Relaxed point defects in CdGe2O5 (Pbam)

Each is one defect in a periodic cell, named by the atoms that it adds and removes. Nearby atoms may have rearranged, and its site needn't be the most stable one. Unless it was free, the lattice is the bulk crystal's, which may come from another functional.

Ge in place of one O atom (Cd16Ge33O79, charge +4), loosely relaxed in r2SCAN:
128
Lattice="0 0 11.4309 -7.3475 -8.1834 5.7155 7.3475 -8.1834 5.7155" pbc="T T T"
O -1.061 -3.328 2.849
Ge 1.022 -1.411 3.01
O -3.666 -4.117 4.073
O -0.885 -5.724 4.218
Ge -0.031 -4.096 4.363
O 0.813 -2.388 4.426
O -2.571 -7.689 5.711
Cd 0.885 -6.835 5.739
Cd -2.682 -5.408 5.727
Cd 4.659 -5.389 5.682
O 1.11 -4.601 5.748
Cd -1.1 -1.33 5.724
O 4.673 -7.64 5.756
O -1.179 -3.567 5.753
O -2.799 -9.847 7.214
Ge -3.607 -8.172 7.167
Ge 3.457 -8.119 7.153
O -4.625 -6.613 7.2
O 2.687 -6.458 7.217
Ge -0.014 -4.071 7.159
O 0.868 -2.425 7.19
O 4.245 -9.844 7.272
O -0.859 -5.717 7.255
O -0.075 -8.159 7.415
O -3.66 -4.186 7.397
O 3.691 -4.117 7.376
Ge 0.871 -1.151 8.42
O -1.113 -11.67 8.607
Ge 4.476 -11.082 8.616
Ge -2.806 -11.035 8.637
Ge 0.748 -9.361 8.608
O -4.718 -8.879 8.607
O 2.449 -8.726 8.632
O 4.685 -7.463 8.56
O -2.584 -7.45 8.593
Ge -0.827 -6.932 8.624
Ge -4.513 -5.362 8.586
Ge 2.834 -5.294 8.601
O 1.139 -4.613 8.629
O -1.087 -3.341 8.646
O 7.219 -8.312 9.044
O -3.707 -12.193 9.804
O -0.038 -8.137 9.805
O -3.653 -4.17 9.782
O -4.608 -6.572 9.945
O -0.777 -13.983 9.974
Ge 0.01 -12.241 10.029
O 0.789 -10.553 9.989
O -2.73 -9.797 9.966
O 4.465 -9.837 9.956
O 2.809 -6.47 10.008
O -0.818 -5.713 10.001
O 0.983 -2.321 10.005
Ge -3.632 -8.166 10.061
Ge 3.596 -8.168 10.054
Ge 0.036 -4.075 10.058
Cd 1.026 -14.826 11.344
O 1.203 -12.675 11.438
O -4.801 -8.713 11.431
O 4.812 -7.711 11.436
O -2.514 -7.626 11.446
Ge 0.783 -1.117 11.409
O -1.142 -11.839 11.473
Cd -4.619 -10.981 11.504
Cd 2.707 -10.924 11.453
Cd -0.942 -9.501 11.453
O 2.488 -8.666 11.469
Cd 0.987 -6.839 11.454
Cd 4.7 -5.479 11.485
Cd -2.674 -5.387 11.45
O 1.199 -4.521 11.469
O -1.075 -3.512 11.473
O -0.653 -14.136 12.838
Ge -3.642 -8.177 12.823
Ge 0.057 -12.244 12.852
O 0.798 -10.554 12.93
O -2.774 -9.857 12.899
O 4.414 -9.9 12.936
Ge 3.642 -8.177 12.865
O -4.53 -6.523 12.923
O 2.868 -6.459 12.922
O -0.821 -5.737 12.917
Ge 0.024 -4.119 12.868
O 1.042 -2.372 12.919
O 7.307 -8.175 12.989
O -0.02 -8.145 13.102
O -3.61 -4.128 13.114
Ge -2.798 -11.092 14.242
Ge -0.999 -15.005 14.326
O 1.132 -12.88 14.304
O -1.125 -11.825 14.278
Ge 4.461 -11.121 14.301
Ge 0.783 -9.349 14.299
O -4.742 -8.842 14.251
O 2.476 -8.708 14.286
O 4.794 -7.591 14.326
O -2.547 -7.525 14.275
Ge -0.823 -6.952 14.287
Ge -4.49 -5.311 14.288
Ge 2.857 -5.258 14.31
O 1.136 -4.606 14.321
O -3.551 -12.338 15.45
O -7.24 -8.179 15.36
O -0.038 -8.142 15.495
O -2.796 -9.879 15.643
O 0.768 -10.562 15.673
O 4.259 -9.888 15.667
Ge -3.608 -8.19 15.677
Ge 3.529 -8.13 15.74
O -4.518 -6.555 15.672
O 2.814 -6.428 15.694
O -0.725 -14.046 15.778
Ge 0.021 -12.262 15.765
O -1.163 -11.794 17.148
Cd -4.236 -11.138 17.136
O -4.79 -8.837 17.131
O 2.388 -8.641 17.146
Cd 1.033 -15.02 17.179
O 1.161 -12.743 17.17
Cd 2.62 -10.954 17.165
Cd 5.739 -9.578 17.205
Cd -0.93 -9.505 17.161
O -0.818 -13.938 18.63
Ge 0.001 -12.254 18.575
O 0.791 -10.563 18.646
O -3.575 -12.286 18.88
Ge -0.846 -15.14 19.976
O 1.145 -12.87 20.021

Ge in place of one O atom (Cd16Ge33O79, charge +6), loosely relaxed in r2SCAN:
128
Lattice="0 0 11.4309 -7.3475 -8.1834 5.7155 7.3475 -8.1834 5.7155" pbc="T T T"
O -1.112 -3.371 2.811
Ge 0.983 -1.259 2.93
O -3.69 -4.145 4.071
O -0.843 -5.727 4.231
Ge -0.114 -4.037 4.328
O 0.571 -2.135 4.366
O -2.531 -7.677 5.726
O 4.673 -7.662 5.731
Cd 0.911 -6.75 5.735
Cd -2.718 -5.399 5.735
Cd 4.614 -5.378 5.719
O 1.076 -4.464 5.707
O -1.24 -3.568 5.742
Cd -1.134 -1.351 5.872
Ge -0.076 -4.061 7.148
O 4.274 -9.861 7.248
Ge -3.507 -8.158 7.223
Ge 3.493 -8.138 7.151
O -4.575 -6.639 7.201
O 2.8 -6.432 7.194
O -0.906 -5.707 7.242
O 0.713 -2.327 7.183
O -2.584 -9.774 7.33
O 0.008 -8.086 7.42
O -3.705 -4.178 7.412
O 3.605 -4.027 7.354
O -7.291 -8.123 7.959
O -1.149 -11.749 8.629
Ge 4.44 -11.097 8.6
Ge 0.769 -9.339 8.613
O -4.664 -8.991 8.598
O 2.475 -8.724 8.626
O 4.755 -7.563 8.573
Ge -0.818 -6.93 8.618
Ge -4.543 -5.382 8.59
Ge 2.84 -5.273 8.581
O 1.092 -4.737 8.565
Ge 0.893 -1.217 8.56
Ge -2.807 -11.012 8.732
O -2.581 -7.423 8.657
O -1.092 -3.354 8.682
O -0.036 -8.148 9.809
O -3.668 -4.237 9.802
O -3.698 -12.224 9.866
O -4.734 -6.641 9.903
O 1.227 -2.611 9.852
O -0.722 -14.077 10.017
Ge 0.04 -12.234 10.025
O 0.837 -10.564 9.956
O 4.453 -9.879 9.966
Ge 3.636 -8.2 10.046
O 2.887 -6.468 9.993
O -0.875 -5.763 10.019
Ge 0.032 -4.206 10.038
O -2.77 -9.789 10.054
Ge -3.674 -8.157 10.093
O 0.205 -0.42 10.345
Ge 1.182 -1.579 11.287
O 1.191 -12.704 11.432
O -1.141 -11.792 11.409
Cd -0.946 -9.472 11.45
Cd 4.63 -5.557 11.407
O -1.013 -3.467 11.424
Cd 1.011 -14.889 11.473
Cd -4.697 -10.932 11.473
Cd 2.704 -10.934 11.459
O -4.867 -8.699 11.471
O 2.509 -8.648 11.468
O 4.857 -7.773 11.469
O -2.574 -7.59 11.46
Cd 1.022 -6.872 11.455
Cd -2.707 -5.373 11.482
O 1.166 -4.598 11.483
O -0.814 -13.973 12.777
Ge 0.024 -12.217 12.816
Ge -3.67 -8.162 12.843
O 0.795 -10.543 12.905
O -2.777 -9.803 12.884
Ge 3.633 -8.188 12.885
O 2.96 -6.404 12.927
O -0.873 -5.748 12.918
Ge -0.017 -4.169 12.853
O 0.89 -2.31 12.863
O 4.402 -9.91 12.978
O -4.582 -6.538 12.958
O -0.023 -8.128 13.093
O -3.686 -4.128 13.113
Ge -1.002 -14.961 14.212
Ge -2.803 -11.056 14.188
O 1.098 -12.905 14.267
O -1.138 -11.796 14.262
Ge 4.434 -11.158 14.331
Ge 0.769 -9.351 14.28
O -4.743 -8.866 14.324
O 2.451 -8.682 14.275
O -2.564 -7.459 14.272
Ge -0.821 -6.949 14.295
Ge -4.534 -5.323 14.315
Ge 2.825 -5.218 14.335
O 1.125 -4.484 14.325
O 4.77 -7.627 14.369
O -3.534 -12.317 15.405
O -0.017 -8.136 15.483
O -2.679 -9.807 15.573
O -0.679 -14.156 15.744
Ge 0.013 -12.271 15.724
O 0.778 -10.576 15.651
O 4.173 -9.925 15.677
Ge -3.551 -8.142 15.684
O -4.567 -6.584 15.703
O 2.75 -6.427 15.687
Ge 3.473 -8.136 15.759
O -1.205 -11.793 17.1
Cd 5.766 -9.566 17.137
O 1.106 -12.734 17.166
Cd -3.561 -11.071 17.159
Cd 2.603 -10.961 17.172
Cd -0.783 -9.433 17.157
O -4.652 -8.901 17.196
O 2.36 -8.63 17.175
Cd 1.015 -14.997 17.266
O -0.914 -13.912 18.542
Ge -0.047 -12.221 18.557
O 0.728 -10.538 18.639
O -3.679 -12.145 18.959
O 0.008 -16.237 19.189
Ge -1.011 -14.961 19.959
O 1.087 -12.901 19.989

Ge in place of one O atom (Cd16Ge33O79, charge -2), loosely relaxed in r2SCAN:
128
Lattice="0 0 11.4309 -7.3475 -8.1834 5.7155 7.3475 -8.1834 5.7155" pbc="T T T"
O -1.102 -3.427 2.854
Ge 0.886 -1.302 2.94
O 3.633 -4.082 4.063
O -0.925 -5.771 4.244
Ge -0.024 -4.121 4.319
O 0.888 -2.501 4.304
O -2.468 -7.714 5.724
O 4.7 -7.628 5.712
Cd 0.952 -6.875 5.727
Cd -2.704 -5.419 5.742
Cd 4.634 -5.382 5.713
O 1.103 -4.641 5.735
O -1.178 -3.591 5.72
Cd -1.022 -1.309 5.698
Ge -3.638 -8.225 7.145
Ge 3.618 -8.155 7.147
Ge -0.028 -4.093 7.126
O -2.807 -9.908 7.202
O 4.333 -9.887 7.196
O -4.326 -6.479 7.19
O 2.766 -6.485 7.205
O -0.865 -5.772 7.202
O 0.821 -2.431 7.183
O -0.009 -8.197 7.384
O 3.588 -4.051 7.41
Ge 0.817 -1.205 8.536
O -1.105 -11.633 8.566
Ge -2.844 -11.081 8.597
Ge 4.502 -11.054 8.581
Ge 0.805 -9.406 8.579
O -4.683 -8.86 8.637
O 2.493 -8.788 8.597
O -2.503 -7.612 8.594
O 4.65 -7.492 8.646
Ge -0.82 -6.981 8.578
Ge -4.515 -5.315 8.577
Ge 2.819 -5.314 8.6
O 1.088 -4.735 8.568
O -1.156 -3.451 8.575
O 3.658 -12.26 9.756
O -0.008 -8.192 9.773
O -3.677 -4.105 9.755
O 3.704 -4.14 9.777
O -0.866 -13.939 9.921
O 0.843 -10.61 9.945
O -0.866 -5.771 9.942
O 0.843 -2.436 9.921
Ge -0.029 -12.269 10.018
O -2.773 -9.892 9.987
O 4.462 -9.852 9.964
Ge -3.628 -8.212 10.038
Ge 3.605 -8.167 10.044
O 7.335 -8.187 9.964
O -4.462 -6.516 9.962
O 2.72 -6.505 9.986
Ge 0.006 -4.11 10.016
Cd 1.18 -14.932 11.239
Cd -1.18 -1.441 11.252
O 1.106 -12.74 11.442
O -1.165 -11.707 11.387
Cd 2.662 -10.956 11.412
Cd -0.978 -9.489 11.443
O -4.781 -8.716 11.442
O 4.755 -7.652 11.444
Cd 0.95 -6.892 11.447
Cd -2.685 -5.427 11.412
O 1.145 -4.667 11.385
O -1.128 -3.637 11.441
Cd -4.669 -10.97 11.451
O 2.485 -8.708 11.457
O -2.5 -7.685 11.453
Cd 4.655 -5.407 11.458
Ge -0.011 -16.349 12.766
Ge -0.078 -12.258 12.843
Ge -3.663 -8.207 12.847
Ge 3.643 -8.174 12.85
Ge 0.059 -4.122 12.84
O 0.836 -10.61 12.913
O -2.823 -9.873 12.917
O 4.509 -9.836 12.915
O -4.5 -6.529 12.908
O 2.783 -6.519 12.92
O -0.851 -5.775 12.91
O 7.343 -8.18 13.029
O -1.198 -13.66 13.063
O 3.597 -12.228 13.085
O -0.007 -8.192 13.108
O 3.732 -4.158 13.125
O -3.613 -4.137 13.087
O 1.172 -2.708 13.054
O 1.084 -12.957 14.285
Ge -2.85 -11.087 14.291
Ge 4.456 -11.07 14.262
Ge 0.804 -9.416 14.296
O -4.789 -8.821 14.294
O 2.519 -8.806 14.286
O -2.528 -7.598 14.285
O 4.761 -7.537 14.295
Ge -0.82 -6.97 14.294
Ge -4.467 -5.298 14.261
Ge 2.826 -5.309 14.294
O 1.06 -4.902 14.348
Ge -0.912 -15.078 14.383
O -1.078 -11.465 14.352
O 7.327 -8.193 15.378
O -0.01 -8.195 15.488
O -4.395 -6.503 15.648
O -0.906 -13.873 15.739
O 0.913 -10.613 15.677
O -2.835 -9.904 15.675
O 4.401 -9.867 15.651
Ge -3.611 -8.225 15.745
O 2.788 -6.496 15.675
Ge 0.009 -12.255 15.751
Ge 3.596 -8.159 15.751
Cd 1.01 -15.068 17.124
Cd -4.652 -10.997 17.138
O -4.719 -8.742 17.137
O 1.162 -12.794 17.152
O -1.115 -11.73 17.169
Cd 2.693 -10.962 17.173
Cd -0.978 -9.507 17.159
O 2.455 -8.678 17.159
O -0.847 -13.939 18.616
Ge 0.016 -12.287 18.558
O 0.863 -10.619 18.64
Ge -0.84 -15.167 19.967
O 1.139 -12.94 20.01

Ge in place of one O atom (Cd16Ge33O79, charge +3, atomic moments summing to 0.8 μB), loosely relaxed in r2SCAN:
128
Lattice="0 0 11.4309 -7.3475 -8.1834 5.7155 7.3475 -8.1834 5.7155" pbc="T T T"
O -1.05 -3.431 2.911
Ge 1.097 -1.552 3.064
O 3.727 -4.17 4.027
O -0.062 -0.519 4.048
O -0.863 -5.814 4.242
O 1.205 -2.748 4.308
Ge 0.071 -4.224 4.362
O -2.52 -7.676 5.707
Cd 0.905 -6.933 5.705
Cd -2.671 -5.398 5.719
Cd 4.643 -5.429 5.682
O -1.095 -3.598 5.695
O 4.763 -7.693 5.751
O 1.152 -4.721 5.798
Cd -0.999 -1.375 5.923
Ge -3.662 -8.169 7.102
Ge 3.507 -8.118 7.101
Ge 0.013 -4.113 7.149
O -2.876 -9.853 7.194
O -4.518 -6.502 7.167
O 2.692 -6.501 7.206
O -0.892 -5.747 7.235
O 0.847 -2.415 7.202
O 4.628 -9.804 7.271
O -0.043 -8.179 7.388
O 3.719 -4.156 7.407
Ge 5.934 -8.774 8.423
O -1.135 -11.623 8.53
Ge 4.523 -11.174 8.581
Ge -2.872 -11.086 8.563
Ge 0.781 -9.392 8.56
O 2.548 -8.891 8.574
O -4.815 -8.749 8.569
O -2.581 -7.53 8.587
O 4.665 -7.472 8.559
Ge -0.845 -6.958 8.594
Ge -4.446 -5.317 8.561
Ge 2.818 -5.296 8.585
O 1.109 -4.687 8.61
O -1.12 -3.422 8.585
Ge 0.84 -1.206 8.583
O 4.801 -9.709 9.739
O 3.636 -12.188 9.794
O -0.003 -8.161 9.766
O -3.666 -4.116 9.761
O 3.679 -4.123 9.784
O -0.844 -13.925 9.939
O 0.811 -10.578 9.933
O -2.914 -9.878 9.945
O -4.568 -6.515 9.942
Ge -0.038 -12.231 9.979
Ge -3.682 -8.172 10.036
Ge 3.583 -8.116 10.03
O 2.733 -6.498 9.962
O -0.845 -5.751 9.982
Ge -0.015 -4.078 10.042
O 0.818 -2.385 9.982
Cd 1.069 -14.962 11.286
Cd -0.994 -1.317 11.278
O 1.119 -12.714 11.388
O -1.205 -11.675 11.354
Cd -1.015 -9.438 11.4
O -4.855 -8.675 11.429
O 2.542 -8.748 11.407
O -2.542 -7.686 11.436
O 4.803 -7.677 11.396
Cd 0.956 -6.839 11.44
Cd -2.689 -5.419 11.421
Cd 4.667 -5.408 11.436
Cd -4.525 -11.005 11.534
Cd 2.622 -10.974 11.468
O 1.133 -4.563 11.46
O -1.158 -3.552 11.46
Ge -0.075 -12.147 12.736
O -0.839 -13.832 12.76
Ge -3.696 -8.186 12.841
Ge 3.673 -8.184 12.83
Ge -0.022 -4.113 12.848
O 0.809 -10.556 12.894
O -2.88 -9.888 12.921
O 4.483 -9.873 12.899
O -4.496 -6.483 12.898
O 2.858 -6.516 12.876
O -0.923 -5.743 12.924
O 0.8 -2.326 12.923
O 3.672 -12.274 13.089
O 0.023 -8.14 13.081
O 3.615 -4.069 13.081
Ge -0.016 -14.693 14.111
O 1.101 -13.008 14.214
O -1.115 -11.666 14.293
Ge -2.848 -11.09 14.315
Ge 4.492 -11.077 14.291
Ge 0.818 -9.369 14.284
O -4.807 -8.768 14.302
O 2.549 -8.824 14.267
O -2.558 -7.592 14.275
O 4.796 -7.573 14.291
Ge -0.848 -6.99 14.268
Ge -4.52 -5.283 14.271
Ge 2.852 -5.33 14.274
O 1.096 -4.818 14.253
O -0.056 -8.237 15.47
O 0.896 -10.636 15.611
O -0.652 -14.012 15.678
O -2.873 -9.881 15.688
O 4.468 -9.874 15.679
Ge -3.658 -8.18 15.732
Ge 3.642 -8.191 15.724
O 2.792 -6.543 15.658
O -4.432 -6.448 15.663
Ge 0.01 -12.242 15.762
O -1.163 -11.773 17.123
Cd 2.658 -10.984 17.117
Cd -4.65 -10.941 17.122
O 2.484 -8.737 17.136
O -4.846 -8.647 17.137
Cd 0.989 -15.041 17.199
O 1.166 -12.758 17.156
Cd -1.026 -9.511 17.168
Ge -0.006 -12.263 18.538
O -0.846 -13.945 18.602
O 0.813 -10.584 18.596
O 0.009 -16.347 18.84
O 3.684 -12.259 18.803
Ge -0.843 -15.129 20.001
O 1.11 -12.898 19.988
O 0.007 -16.329 21.213

Ge in place of one O atom (Cd16Ge33O79, charge +5, atomic moments summing to 0.8 μB), loosely relaxed in r2SCAN:
128
Lattice="0 0 11.4309 -7.3475 -8.1834 5.7155 7.3475 -8.1834 5.7155" pbc="T T T"
O -0.01 -0.032 2.361
O -1.081 -3.345 2.821
Ge 0.995 -1.35 2.926
O -3.666 -4.134 4.087
O -0.839 -5.723 4.229
Ge -0.073 -4.047 4.34
O 0.624 -2.192 4.396
O -2.605 -7.687 5.728
Cd 0.901 -6.802 5.737
Cd -2.684 -5.413 5.736
Cd 4.631 -5.365 5.697
O 1.107 -4.519 5.705
O 4.714 -7.671 5.764
O -1.206 -3.575 5.753
Cd -1.147 -1.346 5.841
Ge -0.028 -4.075 7.147
O -2.79 -9.843 7.215
Ge -3.606 -8.173 7.201
Ge 3.484 -8.118 7.165
O -4.633 -6.627 7.224
O 2.77 -6.425 7.201
O -0.834 -5.733 7.235
O 0.806 -2.397 7.166
O 4.226 -9.86 7.278
O -0.064 -8.159 7.405
O -3.665 -4.204 7.413
Ge 0.894 -1.183 8.447
O -1.117 -11.686 8.612
Ge 4.46 -11.094 8.623
Ge 0.759 -9.36 8.599
O -4.694 -8.942 8.634
O 2.455 -8.709 8.629
O 4.722 -7.514 8.584
O -2.586 -7.437 8.605
Ge -0.823 -6.947 8.614
Ge -4.526 -5.376 8.604
Ge 2.852 -5.282 8.607
O 1.137 -4.643 8.602
Ge -2.799 -11.018 8.657
O -1.085 -3.352 8.654
O -3.727 -12.154 9.818
O -0.024 -8.137 9.799
O -3.661 -4.202 9.804
O -4.646 -6.612 9.944
O -0.741 -14.014 10.002
Ge 0.025 -12.226 10.028
O 0.825 -10.552 9.974
O -2.688 -9.775 9.974
O 4.465 -9.848 9.966
O 2.832 -6.472 10.009
O -0.84 -5.736 9.996
Ge 0.037 -4.137 10.038
O 1.065 -2.419 9.954
Ge -3.622 -8.17 10.081
Ge 3.605 -8.176 10.062
Ge 0.812 -1.232 11.307
Cd 1.015 -14.82 11.436
O 1.192 -12.663 11.449
O -1.146 -11.797 11.438
Cd -4.651 -10.953 11.492
Cd 2.707 -10.934 11.469
Cd -0.92 -9.481 11.456
O -4.788 -8.725 11.459
O 2.492 -8.665 11.479
O 4.817 -7.736 11.467
O -2.509 -7.611 11.457
Cd 0.995 -6.859 11.459
Cd 4.709 -5.51 11.477
Cd -2.683 -5.385 11.473
O 1.193 -4.558 11.461
O -1.052 -3.517 11.451
O -0.771 -13.999 12.801
Ge 0.023 -12.212 12.846
Ge -3.617 -8.175 12.84
O 1.022 -2.361 12.848
O 0.793 -10.54 12.938
O -2.719 -9.821 12.934
Ge 3.623 -8.177 12.889
O -4.523 -6.532 12.941
O 2.876 -6.449 12.941
O -0.821 -5.744 12.925
Ge 0.023 -4.14 12.859
O 4.384 -9.912 12.968
O -3.699 -12.228 13.106
O -0.006 -8.133 13.123
O -3.633 -4.133 13.124
Ge -0.997 -14.984 14.239
O 1.12 -12.89 14.289
O -1.127 -11.807 14.304
Ge 4.451 -11.152 14.323
Ge -2.797 -11.069 14.258
Ge 0.779 -9.351 14.321
O -4.737 -8.853 14.264
O 2.467 -8.685 14.312
O -2.553 -7.495 14.303
Ge -0.817 -6.956 14.306
Ge -4.502 -5.317 14.305
Ge 2.859 -5.236 14.323
O 1.154 -4.509 14.326
O 4.805 -7.621 14.354
O -3.522 -12.354 15.457
O -7.224 -8.307 15.526
O -0.051 -8.159 15.518
O 0.789 -10.579 15.682
O -2.829 -9.871 15.676
O 4.223 -9.914 15.68
Ge -3.621 -8.17 15.688
O -4.567 -6.564 15.683
O 2.85 -6.402 15.714
O -0.649 -14.171 15.758
Ge 0.041 -12.283 15.755
Ge 3.535 -8.128 15.759
O -1.166 -11.832 17.124
O -4.845 -8.811 17.149
Cd 1.056 -15.017 17.243
O 1.157 -12.758 17.175
Cd -4.171 -11.156 17.157
Cd 2.603 -10.951 17.182
Cd 5.732 -9.621 17.212
Cd -0.927 -9.514 17.163
O 2.392 -8.61 17.164
O -0.839 -13.944 18.634
Ge -0.011 -12.26 18.573
O 0.771 -10.565 18.636
O -0.015 -16.317 18.854
O -3.553 -12.287 18.9
Ge -0.873 -15.11 20.008
O 1.133 -12.877 20.017

Ge in place of one O atom (Cd16Ge33O79, charge -1, atomic moments summing to 0.7 μB), loosely relaxed in r2SCAN:
128
Lattice="0 0 11.4309 -7.3475 -8.1834 5.7155 7.3475 -8.1834 5.7155" pbc="T T T"
O -1.086 -3.427 2.861
Ge 0.854 -1.341 2.968
O 3.636 -4.08 4.066
O -0.935 -5.777 4.245
Ge -0.025 -4.144 4.331
O 0.886 -2.518 4.328
O -2.508 -7.708 5.734
O 4.764 -7.659 5.706
Cd 0.978 -6.89 5.733
Cd -2.715 -5.423 5.735
Cd 4.633 -5.391 5.715
O 1.104 -4.664 5.744
O -1.179 -3.599 5.726
Cd -1.021 -1.319 5.71
Ge -3.682 -8.218 7.141
Ge 3.664 -8.162 7.144
Ge 7.341 -8.178 7.066
Ge -0.029 -4.108 7.128
O -2.852 -9.898 7.198
O 4.451 -9.86 7.194
O -4.449 -6.508 7.19
O 2.819 -6.491 7.199
O -0.882 -5.776 7.207
O 0.821 -2.441 7.183
O -0.008 -8.193 7.382
O 3.597 -4.05 7.411
Ge 0.822 -1.212 8.526
O -1.112 -11.624 8.572
Ge -2.857 -11.077 8.592
Ge 4.522 -11.047 8.577
Ge 0.823 -9.398 8.577
O -4.744 -8.848 8.632
O 2.529 -8.802 8.582
O -2.541 -7.593 8.579
O 4.716 -7.513 8.639
Ge -0.838 -6.986 8.575
Ge -4.536 -5.324 8.575
Ge 2.833 -5.313 8.594
O 1.094 -4.749 8.57
O -1.153 -3.455 8.579
O 3.667 -12.252 9.748
O -3.685 -4.116 9.747
O -0.009 -8.193 9.765
O 3.698 -4.134 9.78
O -0.848 -13.944 9.926
O 0.851 -10.604 9.948
O -0.867 -5.78 9.946
O 0.831 -2.434 9.925
Ge -0.03 -12.252 10.023
O -2.8 -9.877 9.972
O 4.481 -9.856 9.966
Ge -3.658 -8.205 10.036
Ge 3.638 -8.174 10.041
O 7.338 -8.188 9.951
O -4.486 -6.515 9.963
O 2.757 -6.515 9.97
Ge 0.011 -4.127 10.02
Cd 1.13 -14.935 11.159
Cd -1.14 -1.447 11.172
O 1.095 -12.756 11.45
O -1.172 -11.703 11.392
Cd 2.663 -10.961 11.413
Cd -0.992 -9.48 11.44
O -4.796 -8.711 11.448
O 2.495 -8.707 11.443
O -2.511 -7.682 11.44
Cd 0.967 -6.902 11.44
Cd -2.684 -5.421 11.413
O 1.153 -4.674 11.391
O -1.115 -3.627 11.447
Cd -4.661 -10.97 11.46
O 4.773 -7.66 11.451
Cd 4.644 -5.408 11.464
Ge -0.082 -12.244 12.849
Ge -3.663 -8.197 12.843
Ge 3.643 -8.184 12.845
Ge 0.063 -4.136 12.848
O 0.842 -10.609 12.916
O -2.834 -9.868 12.92
O 4.49 -9.86 12.907
O -4.487 -6.507 12.902
O 2.8 -6.52 12.922
O -0.86 -5.774 12.913
O 7.341 -8.182 13.032
O -1.182 -13.669 13.062
O 3.608 -12.267 13.079
O -0.008 -8.191 13.109
O 3.725 -4.156 13.127
O -3.625 -4.099 13.079
O 1.16 -2.704 13.057
O 1.068 -12.955 14.293
Ge -2.859 -11.077 14.299
Ge 4.453 -11.091 14.256
Ge 0.809 -9.41 14.298
O -4.8 -8.802 14.289
O 2.522 -8.792 14.291
O -2.534 -7.604 14.289
O 4.773 -7.561 14.292
Ge -0.827 -6.973 14.295
Ge -4.466 -5.278 14.254
Ge 2.835 -5.315 14.302
Ge -0.878 -15.035 14.407
O -1.086 -11.458 14.355
O 1.066 -4.915 14.354
O 7.331 -8.193 15.378
O -0.009 -8.192 15.492
O 4.403 -9.885 15.646
O -4.405 -6.488 15.642
O 0.919 -10.606 15.678
O -2.87 -9.896 15.692
Ge -3.636 -8.213 15.744
Ge 3.619 -8.169 15.748
O 2.832 -6.497 15.693
O -0.905 -13.857 15.763
Ge 0.007 -12.234 15.762
Cd 1.009 -15.057 17.138
Cd -4.652 -10.988 17.141
O -4.784 -8.713 17.132
O 1.159 -12.783 17.158
O -1.12 -11.711 17.176
Cd 2.698 -10.957 17.165
Cd -1 -9.491 17.164
O 2.494 -8.681 17.169
O -0.848 -13.931 18.617
Ge 0.013 -12.272 18.561
O 0.871 -10.611 18.643
Ge -0.844 -15.163 19.956
O 1.135 -12.932 20.013
